Relaxed structures from a DFT study of gaseous Re(O)Me; name: methyloxorhenium

They can include metastable forms and fragments. An ion may have rearranged or come apart. Learned potentials proposed many of the starting structures.

The neutral form of Re(O)Me (1 C, 3 H, 1 O and 1 Re atoms, triplet), relaxed in ωB97X-D3(BJ):
6
pbc="F F F"
Re -1.213 -0.609 0.423
O -2.307 0.446 1.096
C 0.624 -0.011 -0.275
H 0.658 -0.248 -1.349
H 1.383 -0.622 0.238
H 0.855 1.044 -0.132

The cation of Re(O)Me (1 C, 3 H, 1 O and 1 Re atoms, charge +1, quartet), relaxed in ωB97X-D3(BJ):
6
pbc="F F F"
Re -1.204 -0.622 0.375
O -2.254 0.438 1.083
C 0.61 0.002 -0.265
H 0.656 -0.251 -1.339
H 1.349 -0.623 0.266
H 0.843 1.057 -0.121

The anion of Re(O)Me (1 C, 3 H, 1 O and 1 Re atoms, charge -1, quartet), relaxed in ωB97X-D3(BJ):
6
pbc="F F F"
Re -1.061 -0.411 0.866
O -2.564 0.46 0.854
C 0.644 -0.019 -0.297
H 0.521 -0.144 -1.38
H 1.318 -0.825 0.059
H 1.143 0.939 -0.103
